Relaxed structures from a DFT study of these cases:
- As in place of one Al atom in the top plane of the Al/Ni-terminated NiAl(110) surface
- As in place of one Al atom 2.1 Å below the Al/Ni-terminated NiAl(110) surface
- As in place of one Al atom 4.2 Å below the Al/Ni-terminated NiAl(110) surface

They can include metastable forms, forms that only their symmetry keeps from distorting, and reference structures, such as a clean host or a free molecule. Many lattices were held, and may come from another functional. Learned potentials proposed many of the starting structures, and made any amorphous part.

A slab (35 Al, 1 As and 36 Ni atoms), relaxed in rev-vdW-DF2 with the first 24 atoms held:
72
Lattice="8.6358 0 0 -2.8786 8.1419 0 0 0 23.7" pbc="T T F"
Ni 0 0 5.5
Al 6.237 0.678 5.5
Ni 3.838 1.357 5.5
Al 1.439 2.035 5.5
Ni -0.96 2.714 5.5
Al 5.277 3.392 5.5
Ni 2.879 4.071 5.5
Al 0.48 4.75 5.5
Ni -1.919 5.428 5.5
Al 4.318 6.106 5.5
Ni 1.919 6.785 5.5
Al -0.48 7.463 5.5
Al 4.318 0 7.535
Ni 1.919 0.678 7.535
Al -0.48 1.357 7.535
Ni 5.757 2.035 7.535
Al 3.358 2.714 7.535
Ni 0.959 3.392 7.535
Al -1.439 4.071 7.535
Ni 4.798 4.75 7.535
Al 2.399 5.428 7.535
Ni 0 6.106 7.535
Al -2.399 6.785 7.535
Ni 3.838 7.463 7.535
Ni 0.002 0.002 9.562
Al 6.237 0.679 9.568
Ni 3.838 1.357 9.567
Al 1.439 2.036 9.568
Ni 7.674 2.712 9.562
Al 5.276 3.391 9.567
Ni 2.879 4.069 9.565
Al 0.481 4.749 9.566
Ni -1.919 5.428 9.562
Al 4.318 6.107 9.566
Ni 1.919 6.788 9.565
Al -0.478 7.465 9.567
Ni 1.932 0.684 11.6
Al -0.479 1.357 11.601
Ni 5.746 2.03 11.6
Al 3.355 2.728 11.612
Ni 0.958 3.39 11.602
Al 7.191 4.064 11.595
Ni 4.799 4.75 11.596
Al 2.4 5.428 11.599
Ni 0.001 6.106 11.596
Al -2.391 6.793 11.595
Ni 3.842 7.467 11.602
Al 1.444 8.129 11.612
Ni 0.009 0.007 13.625
Al 6.238 0.671 13.642
Ni 3.84 1.358 13.599
Al 1.441 2.044 13.642
Ni 7.67 2.708 13.625
Al 5.27 3.395 13.641
Al 0.454 4.737 13.604
Ni -1.917 5.429 13.614
Al 4.347 6.12 13.603
Al -0.469 7.462 13.641
Ni 2.862 4.122 13.672
Ni 1.939 6.735 13.672
Ni 1.92 0.688 15.564
Ni 5.76 2.028 15.564
Ni 0.964 3.428 15.574
Ni 4.759 4.785 15.567
Ni 0.042 6.072 15.567
Ni 3.837 7.429 15.574
Al 4.304 0.038 15.735
Al 3.377 2.677 15.735
Al 7.157 4.067 15.74
Al -2.356 6.791 15.74
Al -0.478 1.357 15.758
As 2.4 5.429 15.896

A slab (35 Al, 1 As and 36 Ni atoms), relaxed in rev-vdW-DF2 with the first 24 atoms held:
72
Lattice="8.6358 0 0 -2.8786 8.1419 0 0 0 23.7" pbc="T T F"
Ni 0 0 5.5
Al 6.237 0.678 5.5
Ni 3.838 1.357 5.5
Al 1.439 2.035 5.5
Ni -0.96 2.714 5.5
Al 5.277 3.392 5.5
Ni 2.879 4.071 5.5
Al 0.48 4.75 5.5
Ni -1.919 5.428 5.5
Al 4.318 6.106 5.5
Ni 1.919 6.785 5.5
Al -0.48 7.463 5.5
Al 4.318 0 7.535
Ni 1.919 0.678 7.535
Al -0.48 1.357 7.535
Ni 5.757 2.035 7.535
Al 3.358 2.714 7.535
Ni 0.959 3.392 7.535
Al -1.439 4.071 7.535
Ni 4.798 4.75 7.535
Al 2.399 5.428 7.535
Ni 0 6.106 7.535
Al -2.399 6.785 7.535
Ni 3.838 7.463 7.535
Al 6.235 0.685 9.575
Ni 3.833 1.352 9.556
Al 1.432 2.031 9.567
Ni -0.958 2.713 9.552
Al 5.278 3.393 9.568
Ni 2.878 4.072 9.552
Al 0.488 4.754 9.567
Ni -1.914 5.434 9.557
Al 4.321 6.1 9.575
Ni 1.927 6.789 9.567
Al -0.479 7.464 9.575
Ni 5.75 8.138 9.567
Al 4.318 0.005 11.606
Ni 1.913 0.676 11.615
Al 8.154 1.36 11.605
Ni 5.751 2.056 11.621
Al 3.326 2.702 11.565
Ni 0.96 3.393 11.612
Al -1.406 4.083 11.565
Ni 4.805 4.73 11.62
Al 2.403 5.425 11.605
Ni 0.008 6.109 11.615
Al -2.397 6.78 11.606
Ni 3.839 7.464 11.596
Ni 0.012 0.004 13.625
Al 6.253 0.639 13.637
Ni 3.849 1.381 13.629
Ni 7.656 2.727 13.629
Ni 2.901 4.058 13.629
Ni 6.708 5.404 13.629
Al 4.305 6.147 13.637
Ni 1.91 6.782 13.625
Al -0.478 7.464 13.648
Al 1.433 2.041 13.653
As 5.279 3.393 13.66
Al 0.488 4.746 13.653
Ni 5.758 2.037 15.546
Ni 4.801 4.749 15.546
Ni 1.914 0.676 15.579
Ni 0.961 3.393 15.588
Ni 0.008 6.11 15.579
Ni 3.84 7.464 15.584
Al 4.317 0.002 15.768
Al -0.48 1.358 15.769
Al 2.402 5.428 15.768
Al -2.394 6.785 15.768
Al 3.323 2.701 15.869
Al -1.401 4.085 15.869

A slab (35 Al, 1 As and 36 Ni atoms), relaxed in rev-vdW-DF2 with the first 24 atoms held:
72
Lattice="8.6358 0 0 -2.8786 8.1419 0 0 0 23.7" pbc="T T F"
Ni 0 0 5.5
Al 6.237 0.678 5.5
Ni 3.838 1.357 5.5
Al 1.439 2.035 5.5
Ni -0.96 2.714 5.5
Al 5.277 3.392 5.5
Ni 2.879 4.071 5.5
Al 0.48 4.75 5.5
Ni -1.919 5.428 5.5
Al 4.318 6.106 5.5
Ni 1.919 6.785 5.5
Al -0.48 7.463 5.5
Al 4.318 0 7.535
Ni 1.919 0.678 7.535
Al -0.48 1.357 7.535
Ni 5.757 2.035 7.535
Al 3.358 2.714 7.535
Ni 0.959 3.392 7.535
Al -1.439 4.071 7.535
Ni 4.798 4.75 7.535
Al 2.399 5.428 7.535
Ni 0 6.106 7.535
Al -2.399 6.785 7.535
Ni 3.838 7.463 7.535
Al 1.406 2.021 9.541
Al 5.311 3.407 9.541
Al 6.235 0.677 9.573
Ni 3.837 1.369 9.576
Ni -0.959 2.714 9.567
Ni 2.88 4.059 9.575
Al 0.481 4.751 9.573
Ni -1.911 5.437 9.568
Al 4.316 6.104 9.573
Ni 1.919 6.785 9.559
Al -0.478 7.466 9.573
Ni 5.749 8.133 9.568
Ni 1.923 0.691 11.614
Al 8.149 1.357 11.607
Ni 5.75 2.045 11.614
As 3.358 2.714 11.598
Ni 0.967 3.383 11.613
Al -1.433 4.07 11.607
Ni 4.794 4.737 11.614
Al 2.384 5.464 11.604
Ni -0.009 6.104 11.617
Al -2.398 6.785 11.604
Ni 3.847 7.464 11.617
Al 1.454 8.105 11.605
Ni 3.833 1.379 13.606
Ni -0.96 2.713 13.633
Ni 2.884 4.047 13.606
Ni -1.911 5.437 13.625
Ni 1.919 6.784 13.634
Ni 5.749 8.132 13.625
Al 6.233 0.68 13.653
Al 1.4 2.018 13.692
Al 5.316 3.409 13.692
Al 0.483 4.747 13.653
Al 4.316 6.099 13.652
Al -0.478 7.47 13.652
Ni 1.918 0.671 15.594
Ni 5.761 2.032 15.592
Ni 0.956 3.395 15.591
Ni 4.798 4.756 15.594
Ni 0.006 6.11 15.575
Ni 3.832 7.459 15.575
Al 4.316 0.008 15.76
Al 8.149 1.349 15.783
Al 3.358 2.714 15.779
Al -1.433 4.079 15.783
Al 2.399 5.419 15.761
Al -2.399 6.785 15.772
